Relaxed surfaces of Hf2Te (C2/m)

Miller indices refer to the conventional cell with roughly a = 15.2 Å, b = 3.7 Å, c = 10.1 Å, beta = 90.3°. A slab's termination, or an adsorbate's site, needn't be the most stable one. Unless it was free, the lattice is the bulk crystal's, which may come from another functional.

A (001) slab (16 Hf and 8 Te atoms), relaxed in r2SCAN+rVV10:
24
Lattice="3.7308 0 0 -1.8654 7.5861 0 0 0 32.5375" pbc="T T F"
Te 1.865 5.386 7.518
Hf 0 3.232 7.803
Te 1.865 1.066 8.114
Hf 0 6.083 9.745
Hf 1.865 3.576 10.094
Hf 0 1.191 10.395
Hf 1.865 6.317 12.099
Hf 0 3.941 12.428
Hf 1.865 1.434 12.718
Te 0 6.441 14.349
Te 0 2.105 14.886
Hf 1.865 4.319 15.006
Hf 0 3.268 17.532
Te 1.865 5.481 17.652
Te 1.865 1.145 18.188
Hf 0 6.152 19.819
Hf 1.865 3.645 20.11
Hf 0 1.269 20.439
Hf 1.865 6.395 22.143
Hf 0 4.01 22.443
Hf 1.865 1.503 22.793
Te 0 6.52 24.423
Hf 1.865 4.354 24.735
Te 0 2.2 25.02
